Relaxed structures: amorphous Ta54Al33Hf13 oxide

A learned potential made each cell by melting and quenching, and DFT then relaxed it at 0 K.

A cell of the glass, with its volume free (Al11Hf4O67Ta17), relaxed in r2SCAN+rVV10:
99
Lattice="10.7285 0 0 0 10.7285 0 0 0 10.7285" pbc="T T T"
O 8.974 1.251 0.14
O 6.506 7.504 0.191
O 3.337 8.977 0.236
O 0.915 10.497 0.293
O 5.834 2.241 0.383
Ta 5.179 9.031 0.779
Al 10.534 9.287 0.825
O 0.585 7.75 0.917
O 2.857 5.238 1.02
O 8.776 8.783 1.135
O 6.711 10.25 1.129
Ta 2.495 0.191 1.155
Ta 9.062 2.837 1.263
Ta 6.14 5.68 1.278
O 7.554 4.419 1.481
Al 5.899 1.082 1.692
O 9.923 4.756 1.692
Hf 0.947 6.033 1.669
O 4.485 10.627 1.696
O 10.536 2.314 2.109
O 5.156 7.582 2.157
O 7.815 1.552 2.289
O 2.347 1.657 2.31
O 5.006 4.806 2.381
O 10.237 10.322 2.412
Hf 8.26 10.176 2.567
O 2.07 9.666 2.749
O 7.29 6.503 2.918
O 2.504 6.848 2.922
O 1.477 4.312 3.054
O 5.635 1.841 3.232
Al 1.174 2.597 3.197
Ta 8.829 5.334 3.187
O 10.309 6.598 3.231
Hf 3.269 5.079 3.462
O 6.751 9.307 3.692
O 8.558 3.566 3.768
Al 2.563 8.336 3.827
Al 7.305 2.275 3.991
Ta 5.905 7.525 4.106
Hf 0.55 10.203 4.163
O 9.259 9.122 4.428
O 0.622 1.537 4.552
O 4.258 8.476 4.556
O 7.892 0.711 4.692
Al 4.745 2.282 4.652
O 3.386 3.354 4.654
O 1.001 8.244 4.667
O 5.28 5.848 4.766
Al 10.158 7.522 4.83
O 9.017 6.066 5.117
O 6.234 3.151 5.189
O 2.428 10.104 5.172
O 2.648 5.746 5.352
O 4.506 0.901 5.6
O 7.084 7.792 5.625
Ta 7.61 9.781 5.622
O 0.821 3.598 5.895
Al 5.724 4.611 6.019
Ta 3.958 9.941 6.108
O 0.279 10.568 6.255
Ta 2.531 4.305 6.472
Ta 0.395 1.847 6.576
O 10.044 7.823 6.707
O 6.043 10.053 6.755
O 4.403 4.124 7.049
O 6.994 5.286 6.953
Ta 8.453 6.389 7.004
O 8.698 9.897 7.057
O 9.461 2.451 7.194
O 4.059 8.236 7.234
O 2.071 2.137 7.51
Ta 10.503 9.446 7.812
O 3.419 10.539 7.915
O 9.613 5.37 7.995
O 1.935 5.051 8.08
Al 5.918 0.002 8.417
O 7.782 7.616 8.352
O 1.494 8.792 8.402
O 10.486 0.64 8.494
O 5.074 1.589 8.494
Al 3.264 1.538 8.684
O 7.531 0.458 8.845
O 7.339 3.089 8.882
Ta 3.324 8.648 8.888
Ta 8.865 1.727 8.998
O 3.491 6.819 9.441
O 3.567 3.393 9.489
O 5.285 9.458 9.521
Ta 5.625 3.169 9.567
Al 10.018 5.031 9.641
O 9.764 9.002 9.583
Ta 2.768 5.118 9.868
O 9.588 3.402 10.103
Ta 8.271 7.847 10.164
O 3.105 0.989 10.312
O 5.512 4.993 10.334
O 0.869 5.292 10.343
O 8.965 6.214 10.457

A cell of the glass, with its volume free (Al10Hf4O68Ta18), relaxed in r2SCAN+rVV10:
100
Lattice="11.0053 0 0 0 11.0053 0 0 0 11.0053" pbc="T T T"
O 3.596 4.073 0.107
O 1.023 0.425 0.358
O 7.93 1.753 0.483
O 0.576 8.722 0.779
O 5.601 2.4 0.999
O 10.166 3.5 1.029
Al 6.749 5.77 1.04
O 8.716 9.644 0.962
Ta 2.84 7.865 1.078
Ta 9.89 8.073 1.118
O 7.734 4.318 1.15
O 9.974 6.18 1.318
O 3.013 1.407 1.377
Ta 0.382 4.882 1.448
O 1.774 6.437 1.671
O 5.456 4.804 1.808
O 9.988 0.906 1.927
O 1.587 3.348 1.91
Hf 3.724 3.251 1.878
O 4.421 7.318 1.92
Hf 1.088 1.333 2.13
Al 6.529 3.294 2.356
O 7.069 6.841 2.425
O 2.601 9.093 2.5
O 7.662 2.104 3.013
O 9.499 8.118 3.029
O 3.312 4.867 3.206
O 5.059 2.781 3.364
O 0.352 5.126 3.386
Hf 5.083 6.084 3.369
Ta 9.306 1.599 3.621
O 1.302 10.963 3.613
O 6.773 4.518 3.978
Ta 8.069 7.428 4.045
O 0.188 2.12 4.054
Ta 1.922 5.739 4.247
Ta 2.191 9.326 4.346
O 2.863 1.806 4.584
O 1.384 7.634 4.575
O 9.282 0.157 4.744
O 6.192 7.065 4.833
Al 4.506 2.282 4.897
O 3.739 6.531 4.885
O 3.946 9.261 4.925
O 9.005 3.018 5.084
O 8.863 6.098 5.144
O 7.969 8.882 5.134
O 5.513 0.936 5.44
Ta 1.317 1.206 5.431
Ta 7.928 4.45 5.409
O 1.924 4.637 5.671
O 1.67 10.421 5.938
Hf 4.686 7.783 6.123
O 4.407 3.37 6.267
Al 9.461 10.995 6.467
O 10.777 0.997 6.928
Al 7.842 9.124 6.856
O 1.912 2.253 7.029
O 6.964 4.205 6.96
O 6.04 9.181 6.951
O 9.722 9.332 7.028
Ta 5.78 0.209 7.067
Al 2.782 3.882 7.059
O 7.787 10.96 7.061
O 3.164 8.135 7.436
O 4.056 10.726 7.644
Al 5.531 3.523 7.721
O 5.489 6.627 7.726
O 10.792 3.498 8.031
O 10.557 6.581 7.956
O 5.851 1.781 8.152
O 1.791 4.991 8.167
O 7.963 8.131 8.328
O 4.086 4.229 8.486
Ta 0.454 1.928 8.602
Ta 10.222 8.254 8.604
Ta 3.135 9.442 8.747
Al 0.03 5.091 8.809
Ta 6.24 7.637 9.043
O 1.041 8.68 9.001
O 1.9 0.038 9.119
O 4.946 8.925 9.427
O 6.924 3.305 9.71
O 9.43 4.805 9.66
O 10.193 10.256 9.746
O 1.808 2.508 9.771
Ta 2.856 5.099 9.804
O 9.844 1.847 9.853
O 7.291 0.019 9.975
O 4.386 0.969 10.152
O 3.291 6.829 10.323
O 9.535 7.698 10.276
Ta 6.135 1.627 10.353
Al 0.934 9.945 10.397
O 0.957 5.14 10.483
O 6.548 6.579 10.529
Al 2.655 1.094 10.587
Ta 8.714 3.483 10.684
O 2.769 9.376 10.745
Ta 8.964 0.203 10.942

A cell of the glass, with its volume free (Al11Hf4O67Ta17), relaxed in r2SCAN+rVV10:
99
Lattice="10.6652 0 0 0 10.6652 0 0 0 10.6652" pbc="T T T"
Al 10.198 9.194 0.229
O 6.763 6.233 0.393
O 4.446 7.659 0.408
Ta 5.209 1.994 0.594
O 3.558 3.018 0.771
Ta 0.926 6.2 0.775
Al 7.551 9.786 0.789
O 0.677 8.033 0.859
O 6.873 0.82 1.111
O 0.85 4.072 1.133
O 3.944 0.456 1.337
O 10.2 1.895 1.395
O 8.435 4.364 1.354
O 9.245 9.949 1.617
O 2.567 6.216 1.759
Ta 9.901 3.688 2.183
Ta 6.823 5.377 2.187
O 3.305 8.912 2.163
O 4.844 5.032 2.263
Ta 4.06 7.149 2.301
O 6.689 9.361 2.305
O 10.545 5.875 2.419
O 0.986 10.589 2.382
O 5.436 2.353 2.513
O 5.955 7.072 2.843
Ta 2.775 0.038 2.899
Ta 9.837 0.493 3.05
O 8.196 6.578 2.961
Hf 6.508 0.734 3.245
O 2.731 1.934 3.221
Ta 3.826 3.513 3.239
O 8.768 2.136 3.277
O 7.097 4.235 3.615
Ta 7.498 8.327 3.707
O 2.445 4.619 3.824
O 4.792 0.01 3.939
O 8.256 10.324 3.91
O 9.918 4.112 4.034
O 3.697 7.05 4.206
Ta 9.878 6.252 4.261
O 9.333 8.039 4.477
O 0.102 0.648 4.705
O 2.471 10.19 4.707
O 4.584 3.384 4.883
O 6.801 1.83 4.978
Ta 8.141 3.288 5.043
Al 2.477 5.924 4.962
O 6.26 8.398 5.013
O 0.806 6.384 5.32
O 8.578 5.416 5.408
Al 4.154 10.28 5.567
Al 4.853 7.259 5.678
Ta 1.501 0.82 6.049
O 3.435 1.21 6.23
O 1.256 2.718 6.183
O 9.342 2.638 6.34
O 3.584 5.878 6.321
O 3.964 8.654 6.285
O 6.916 3.843 6.433
O 6.154 6.313 6.351
Hf 5.309 2.418 6.522
O 5.525 0.152 6.667
O 1.77 9.803 7.122
Ta 7.7 5.771 7.205
O 9.177 7.208 7.258
Ta 0.067 3.141 7.638
O 9.714 4.784 7.605
O 0.376 0.992 7.694
O 1.438 4.688 7.695
O 4.18 3.593 7.828
Al 3.043 8.717 7.843
Hf 0.286 6.49 7.976
Ta 3.282 5.217 8.143
O 2.244 7.145 8.11
O 7.885 10.008 8.139
O 6.601 1.839 8.207
O 7.21 7.449 8.425
Ta 6.154 10.57 8.411
Al 8.722 8.486 8.546
O 4.689 9.011 8.638
Al 0.842 10.134 8.645
O 7.364 4.802 8.749
O 10.533 8.62 8.767
O 4.785 6.18 8.864
Al 7.501 3.116 9.146
O 9.188 2.551 9.265
O 1.076 2.674 9.536
O 2.402 9.613 9.496
O 4.864 0.762 9.755
Ta 5.934 7.283 9.797
O 10.576 6.043 9.865
O 2.473 5.185 10.027
O 0.04 0.06 10.148
Al 10.386 1.752 10.279
O 6.212 9.348 10.306
O 8.578 8.691 10.376
O 6.388 3.188 10.528
Al 2.113 3.583 10.638
Hf 4.001 9.633 10.634

A cell of the glass, with its volume free (Al11Hf4O67Ta17), relaxed in r2SCAN+rVV10:
99
Lattice="10.7916 0 0 0 10.7916 0 0 0 10.7916" pbc="T T T"
Ta 7.459 5.328 0.068
O 9.415 5.52 0.134
Al 9.745 9.108 0.247
O 0.086 10.422 0.178
O 8.09 9.753 0.447
O 4.061 2.627 0.515
Ta 0.069 1.376 0.708
Ta 2.324 3.892 0.724
O 1.018 5.606 0.943
O 6.06 6.259 0.903
Ta 3.72 9.441 0.968
O 9.014 1.297 1.147
O 10.603 7.846 1.106
O 2.88 7.739 1.234
O 3.651 5.077 1.373
O 5.3 10.778 1.393
Ta 7.308 0.495 1.644
O 6.14 2.237 1.628
O 0.444 3.34 1.629
Al 10.01 4.734 1.638
O 8.204 4.386 1.894
Al 4.336 1.582 2.137
Ta 4.51 6.612 2.204
O 3.235 0.014 2.411
O 2.855 2.676 2.483
Hf 1.141 7.082 2.527
O 4.833 8.517 2.56
O 0.717 1.013 2.701
Al 7.156 3.257 2.684
O 1.281 9.076 2.91
O 10.244 5.768 2.999
O 7.195 10.074 3.101
O 7.942 1.79 3.234
O 3.006 6.627 3.489
Ta 1.288 2.895 3.639
O 5.695 6.204 3.583
O 5.089 1.206 3.825
Ta 1.765 10.555 3.819
Hf 5.19 9.959 3.9
O 1.733 4.604 4.047
O 6.172 3.619 4.109
O 10.221 2.935 4.15
O 8.609 7.584 4.452
O 0.741 7.15 4.571
O 9.321 10.667 4.57
Ta 8.997 1.658 4.934
Al 5.697 5.103 4.893
O 2.056 1.792 4.983
Hf 9.823 6.011 4.961
O 3.405 10.183 4.967
Al 5.782 2.184 5.124
Ta 8.186 9.205 5.2
O 4.016 5.107 5.44
Ta 2.271 6.14 5.385
O 6.288 9.282 5.427
O 8.518 4.536 5.515
O 0.935 10.14 5.459
O 7.3 1.564 5.752
O 2.841 7.873 5.889
O 0.616 5.282 6.142
O 4.584 2.563 6.315
O 9.973 1.771 6.623
Al 2.936 1.94 6.558
O 6.202 4.956 6.596
Ta 2.194 9.446 6.748
O 8.985 8.974 6.813
O 9.203 6.493 7.025
O 2.539 3.412 7.398
Ta 4.276 4.671 7.433
Ta 8.124 4.872 7.393
O 2.672 5.823 7.377
O 2.312 0.606 7.613
O 0.813 8.691 7.663
Al 10.019 7.868 7.936
O 3.832 9.236 7.915
O 9.845 4.083 8.014
O 7.611 3.04 8.059
Hf 1.019 4.723 8.077
O 4.901 6.428 8.246
Ta 9.203 2.06 8.322
O 6.747 9.088 8.568
O 8.779 0.292 8.676
Ta 5.119 8.216 8.718
O 4.951 3.781 8.922
O 0.442 6.423 8.888
O 7.503 5.809 9.026
O 4.413 1.222 9.091
Al 2.734 0.835 9.387
O 9.571 8.102 9.628
Al 7.548 10.265 9.569
O 2.16 4.319 9.766
O 10.237 2.33 9.886
Ta 5.482 2.355 10.125
O 6.788 0.891 10.312
O 2.766 10.178 10.38
O 6.973 3.634 10.497
Al 10.687 6.695 10.51
O 4.927 8.526 10.539
O 1.817 1.826 10.638

A cell of the glass, with its volume free (Al10Hf5O70Ta18), relaxed in r2SCAN+rVV10:
103
Lattice="11.0872 0 0 0 11.0872 0 0 0 11.0872" pbc="T T T"
O 10.333 1.049 0.338
Ta 10.008 4.756 0.316
O 4.004 6.32 0.359
Al 8.521 1.506 0.696
O 5.65 4.463 0.983
O 1.489 11.08 1.042
O 6.697 2.242 1.133
Al 3.878 4.605 1.122
O 8.991 3.201 1.159
O 0.608 4.814 1.199
O 3.847 9.094 1.225
Hf 5.328 7.602 1.254
Ta 2.023 9.206 1.307
Al 2.435 1.582 1.43
O 3.962 2.692 1.472
O 9.124 5.595 1.872
Hf 7.377 4.366 1.992
O 8.728 0.406 2.086
O 6.845 6.434 2.13
O 1.586 7.544 2.197
Hf 10.81 0.451 2.361
O 2.962 5.033 2.542
O 3.511 0.565 2.646
O 1.191 2.01 2.631
O 6.225 11.045 2.576
O 8.091 8.657 2.655
Hf 5.325 1.677 2.766
Ta 1.215 5.661 2.792
O 0.507 9.706 2.78
Ta 8.603 6.911 3.26
O 4.9 7.87 3.25
O 10.514 7.072 3.404
O 6.192 3.422 3.514
Ta 7.721 10.313 3.505
O 10.241 1.741 3.886
Al 0.811 8.275 3.86
O 0.424 4.508 3.999
O 7.932 5.079 4.007
O 2.702 9.134 4.16
O 9.476 10.505 4.323
O 1.944 6.701 4.45
Ta 3.289 10.961 4.457
Hf 0.85 2.695 4.591
Ta 3.751 7.301 4.565
O 4.873 1.196 4.693
O 4.852 5.641 4.8
O 1.854 0.807 4.96
O 6.714 9.877 5.04
O 7.589 1.109 5.056
Ta 6.371 4.677 5.117
O 8.143 7.402 5.074
Ta 9.47 0.991 5.53
O 0.306 8.56 5.499
O 2.587 3.306 5.556
Al 6.008 0.257 5.805
O 10.48 2.673 6.119
O 4.28 10.47 6.07
O 5.655 3.293 6.232
O 10.936 0.03 6.339
O 4.132 7.852 6.251
O 7.076 5.557 6.706
Ta 3.854 3.211 6.867
Ta 7.967 7.514 6.97
Ta 11.074 9.423 7.056
O 9.218 8.875 7.196
Al 3.743 9.234 7.241
O 8.891 0.912 7.425
O 11.029 5.021 7.428
O 6.209 0.818 7.493
O 2.031 9.429 7.536
Al 10.4 3.395 7.826
O 3.668 4.784 7.82
O 6.536 8.266 7.822
O 3.593 1.76 7.956
O 8.508 3.433 8.042
Ta 7.571 1.676 8.425
O 8.777 6.39 8.363
O 0.336 7.895 8.419
O 0.187 2.059 8.622
O 4.611 10.011 8.624
Ta 7.44 5.003 8.873
Ta 0.044 6.127 8.943
O 3.982 7.646 8.918
Al 3.883 0.448 9.111
O 0.027 10.383 9.063
O 6.297 3.207 9.164
O 5.786 5.765 9.202
Al 5.502 8.594 9.221
Al 1.492 9.394 9.261
O 1.84 5.842 9.505
Ta 3.739 5.862 9.46
O 10.451 4.155 9.666
O 2.331 10.974 9.657
Ta 0.648 1.005 10.036
O 7.89 1.122 10.154
O 4.778 1.134 10.443
O 3.885 4.028 10.425
O 7.996 4.917 10.627
O 10.291 6.491 10.65
Ta 5.39 2.826 10.821
O 6.145 8.421 10.792
O 1.573 8.543 10.757
O 1.841 2.159 10.931

A cell of the glass, with its volume free (Al11Hf4O67Ta17), relaxed in r2SCAN+rVV10:
99
Lattice="10.7562 0 0 0 10.7562 0 0 0 10.7562" pbc="T T T"
Hf 5.551 6.587 0.089
O 9.941 1.873 0.157
O 9.117 10.234 0.182
O 6.696 0.323 0.276
O 0.076 6.649 0.498
Al 3.651 9.439 0.527
O 4.572 2.05 0.751
O 1.742 3.02 0.753
O 7.145 5.138 0.931
Al 6.041 3.651 1.042
Ta 8.949 5.799 1.146
O 3.902 6.37 1.204
O 6.435 7.875 1.246
O 2.26 8.646 1.237
O 9.952 4.263 1.302
Ta 1.841 6.866 1.286
O 9.031 7.812 1.525
Ta 8.295 0.617 1.566
O 7.026 2.268 1.553
Al 5.614 0.852 1.696
O 4.782 9.991 1.69
Ta 0.196 2.621 2.006
O 1.082 0.928 2.264
O 4.993 4.205 2.329
O 9.347 1.782 2.663
O 7.062 10.558 2.671
Al 4.185 5.735 2.883
O 0.524 7.422 2.868
Ta 5.957 8.695 2.914
O 9.674 9.935 2.897
O 2.378 5.954 2.972
O 8.699 5.951 3.139
O 5.125 1.405 3.369
Ta 9.409 8.104 3.431
O 5.219 7.063 3.483
Al 0.416 10.645 3.492
O 0.498 3.394 3.655
O 7.586 8.327 3.849
O 3.102 2.852 4.091
O 6.986 3.802 4.113
Ta 4.944 3.244 4.168
O 4.797 9.601 4.157
O 1.123 9.317 4.513
O 4.351 5.026 4.568
Ta 1.493 7 4.621
Ta 8.094 5.061 4.776
Al 1.777 3.634 4.851
O 0.31 0.872 4.993
O 10.071 7.051 5.018
Ta 4.766 0.447 5.121
O 3.211 7.48 5.056
O 1.576 5.28 5.337
O 9.322 3.879 5.668
O 6.811 5.957 5.697
O 5.197 2.329 5.781
O 3.073 0.289 5.858
Hf 4.757 6.456 5.95
O 9.137 9.174 5.871
Al 1.439 10.455 5.857
Ta 10.097 2.214 6.102
O 6.239 10.687 6.091
O 8.651 1.112 6.181
O 1.355 2.771 6.354
O 1.138 7.44 6.632
O 5.614 8.17 6.589
Ta 9.993 7.844 6.982
Hf 7.877 10.204 7.021
O 4.695 4.737 7.158
O 8.896 6.378 7.277
O 0.742 10.298 7.437
O 3.604 6.936 7.735
O 10.298 2.285 8.011
Al 1.473 2.959 8.105
O 3.312 9.573 8.17
O 1.26 4.703 8.281
Ta 1.827 6.445 8.337
Ta 4.872 8.539 8.273
O 7.21 4.388 8.415
O 8.938 8.852 8.407
Ta 5.462 3.744 8.504
Al 7.727 6.066 8.548
O 6.258 9.863 8.54
O 8.334 0.679 8.711
O 5.757 1.905 8.72
O 0.235 7.517 8.784
Al 1.892 10.371 8.842
O 3.243 2.999 8.929
O 6.173 6.905 8.908
O 1.4 1.424 9.172
Al 6.664 0.594 9.365
Ta 10.124 0.768 9.49
O 0.479 9.92 9.902
O 8.596 6.553 10.045
O 2.297 6.54 10.12
O 4.476 8.289 10.221
O 5.234 4.421 10.294
Hf 9.788 8.335 10.277
O 3.014 0.072 10.386
Ta 2.976 2.029 10.533
